Relaxed structures: F-43m AlP(110) on P-3m1 BaMg2P2(0001)

4 cells of AlP(110) on 5 of BaMg2P2(0001), with [1-10] along [1-100]; the film is strained by −0.5% and −2.5% in the plane and +0.8% along its normal. The learned potential PET-MAD placed the film on the substrate, for up to three pairs of terminations. DFT then relaxed up to 6 Å on each side of the interface, with the rest of the substrate held and the rest of the film rigid, and the same atoms of each slab alone.

The interface (40 Al, 15 Ba, 30 Mg and 70 P atoms), relaxed in r2SCAN+rVV10:
155
Lattice="0 7.5345 0 -10.8751 -3.7672 0 0 0 53.76" pbc="T T F"
Mg -8.706 -2.51 6.583
Mg -6.531 1.257 6.583
Mg -2.181 1.257 6.583
Mg -4.356 5.025 6.583
Mg -0.006 5.025 6.583
P -6.529 -1.256 7.134
P -8.704 2.511 7.134
P -4.354 2.511 7.134
P -0.004 2.511 7.134
P -2.179 6.279 7.134
Ba -10.874 -3.764 9.315
Ba -8.699 0.003 9.315
Ba -4.349 0.003 9.315
Ba -6.524 3.77 9.315
Ba -2.174 3.77 9.315
P -8.7 -2.511 11.401
P -6.525 1.256 11.401
P -2.175 1.256 11.401
P -4.35 5.023 11.401
P 0 5.023 11.401
Mg -6.525 -1.256 12.159
Mg -8.7 2.511 12.159
Mg -4.35 2.511 12.159
Mg 0 2.511 12.159
Mg -2.175 6.279 12.159
Mg -8.7 -2.511 14.017
Mg -6.525 1.256 14.017
Mg -2.175 1.256 14.017
Mg -4.35 5.023 14.017
Mg 0 5.023 14.017
P -6.525 -1.256 14.776
P -8.7 2.511 14.776
P -4.35 2.511 14.776
P 0 2.511 14.776
P -2.175 6.279 14.776
Ba -8.7 0 16.877
Ba -4.35 0 16.877
Ba 0 0 16.877
Ba -6.525 3.767 16.877
Ba -2.175 3.767 16.877
P -8.7 -2.511 18.979
P -6.525 1.256 18.979
P -2.175 1.256 18.979
P -4.35 5.023 18.979
P 0 5.023 18.979
Mg -6.525 -1.256 19.738
Mg -8.7 2.511 19.738
Mg -4.35 2.511 19.738
Mg 0 2.511 19.738
Mg -2.175 6.279 19.738
Mg -8.7 -2.511 21.595
Mg -6.525 1.256 21.595
Mg -2.175 1.256 21.595
Mg -4.35 5.023 21.595
Mg 0 5.023 21.595
P -6.525 -1.256 22.354
P -8.7 2.511 22.354
P -4.35 2.511 22.354
P 0 2.511 22.354
P -2.175 6.279 22.354
Ba -8.694 0.025 24.418
Ba -4.366 0.045 24.448
Ba -0.038 -0.005 24.449
Ba -6.51 3.681 24.422
Ba -2.136 3.764 24.53
P -8.665 -2.534 26.116
P -4.453 5.029 26.25
P -1.892 1.303 26.748
P -6.433 1.27 26.94
P -0.206 5.012 27.106
Mg -6.597 -1.345 27.153
Mg -2.513 6.368 27.175
Mg -8.885 2.708 27.307
Mg -4.186 2.696 27.416
Mg -10.39 -1.242 27.458
P -8.345 -0.804 29.349
Al -6.908 1.098 29.348
Al -1.82 1.125 29.317
Al -1.325 4.881 29.391
P -2.921 3.133 29.536
P -2.877 -0.891 29.574
P -8.283 2.944 29.65
Al -7.209 4.875 30.071
P -0.183 1.113 31.242
P -5.547 1.074 31.335
Al -9.585 -0.833 31.418
P -0.086 4.814 31.399
Al -4.133 -0.779 31.497
Al -9.69 2.99 31.493
Al -4.15 2.962 31.479
P -5.509 4.872 31.58
Al -6.867 1.092 33.335
Al -1.403 1.099 33.319
P -8.281 -0.788 33.382
P -2.795 -0.787 33.417
P -8.294 2.965 33.398
P -2.826 2.954 33.414
Al -1.438 4.836 33.364
Al -6.926 4.854 33.459
Al -9.605 -0.798 35.338
Al -4.168 -0.798 35.338
P -5.553 1.086 35.337
P -0.115 1.086 35.337
Al -9.605 2.969 35.338
Al -4.168 2.969 35.338
P -5.553 4.853 35.337
P -0.115 4.853 35.337
P -8.272 -0.798 37.284
P -2.834 -0.798 37.284
Al -6.886 1.085 37.284
Al -1.449 1.085 37.284
P -8.272 2.969 37.284
P -2.834 2.969 37.284
Al -6.886 4.852 37.284
Al -1.449 4.852 37.284
Al -9.605 -0.798 39.231
Al -4.168 -0.798 39.231
P -5.553 1.086 39.23
P -0.115 1.086 39.23
Al -9.605 2.969 39.231
Al -4.168 2.969 39.231
P -5.553 4.853 39.23
P -0.115 4.853 39.23
P -8.272 -0.798 41.177
P -2.834 -0.798 41.177
Al -6.886 1.085 41.177
Al -1.449 1.085 41.177
P -8.272 2.969 41.177
P -2.834 2.969 41.177
Al -6.886 4.852 41.177
Al -1.449 4.852 41.177
Al -9.619 -0.796 43.095
Al -4.182 -0.796 43.095
P -5.577 1.087 43.142
P -0.139 1.087 43.142
Al -9.619 2.971 43.095
Al -4.182 2.971 43.095
P -5.577 4.855 43.142
P -0.139 4.855 43.142
P -8.271 -0.799 45.042
P -2.834 -0.799 45.042
P -8.271 2.969 45.042
P -2.834 2.969 45.042
Al -6.882 1.085 45.15
Al -1.444 1.085 45.15
Al -6.882 4.852 45.15
Al -1.444 4.852 45.15
Al -10.018 -0.797 46.573
Al -4.58 -0.797 46.573
Al -10.018 2.97 46.573
Al -4.58 2.97 46.573
P -5.711 1.085 47.204
P -0.273 1.085 47.204
P -5.711 4.852 47.204
P -0.273 4.852 47.204

The strained slab of F-43m AlP(110) alone (40 Al and 40 P atoms), relaxed in r2SCAN+rVV10:
80
Lattice="0 7.5345 0 -10.8751 -3.7672 0 0 0 32" pbc="T T F"
P -8.426 -0.799 7.033
P -2.989 -0.799 7.033
P -8.426 2.968 7.033
P -2.988 2.968 7.033
Al -7.282 1.085 7.662
Al -1.845 1.085 7.662
Al -7.282 4.852 7.662
Al -1.845 4.852 7.662
Al -9.589 -0.799 9.088
Al -4.151 -0.799 9.088
Al -9.588 2.968 9.088
Al -4.151 2.968 9.088
P -5.545 1.084 9.201
P -0.108 1.085 9.201
P -5.545 4.852 9.201
P -0.108 4.852 9.201
P -8.297 -0.799 11.105
P -2.86 -0.799 11.105
P -8.297 2.968 11.105
P -2.86 2.968 11.105
Al -6.896 1.085 11.152
Al -1.459 1.085 11.152
Al -6.896 4.852 11.152
Al -1.459 4.852 11.152
Al -9.602 -0.8 13.079
Al -4.164 -0.8 13.079
P -5.549 1.084 13.079
P -0.112 1.084 13.079
Al -9.602 2.967 13.079
Al -4.164 2.967 13.079
P -5.549 4.851 13.079
P -0.112 4.851 13.079
P -8.268 -0.799 15.025
P -2.83 -0.799 15.025
Al -6.883 1.084 15.025
Al -1.445 1.084 15.025
P -8.268 2.968 15.025
P -2.83 2.968 15.025
Al -6.883 4.851 15.025
Al -1.445 4.851 15.025
Al -9.602 -0.8 16.972
Al -4.164 -0.8 16.972
P -5.549 1.084 16.972
P -0.112 1.084 16.972
Al -9.602 2.967 16.972
Al -4.164 2.967 16.972
P -5.549 4.851 16.972
P -0.112 4.851 16.972
P -8.268 -0.799 18.918
P -2.83 -0.799 18.918
Al -6.883 1.084 18.919
Al -1.445 1.084 18.919
P -8.268 2.968 18.918
P -2.83 2.968 18.918
Al -6.883 4.851 18.919
Al -1.445 4.851 18.919
Al -9.616 -0.798 20.836
Al -4.178 -0.798 20.836
Al -9.616 2.97 20.836
Al -4.178 2.97 20.836
P -5.573 1.086 20.883
P -0.135 1.086 20.883
P -5.573 4.853 20.883
P -0.135 4.853 20.883
P -8.268 -0.8 22.784
P -2.83 -0.8 22.784
P -8.268 2.967 22.784
P -2.83 2.967 22.784
Al -6.878 1.083 22.892
Al -1.44 1.083 22.892
Al -6.878 4.851 22.892
Al -1.44 4.851 22.892
Al -10.014 -0.799 24.314
Al -4.577 -0.799 24.314
Al -10.014 2.968 24.314
Al -4.577 2.968 24.314
P -5.707 1.083 24.945
P -0.27 1.083 24.945
P -5.707 4.85 24.945
P -0.27 4.85 24.945
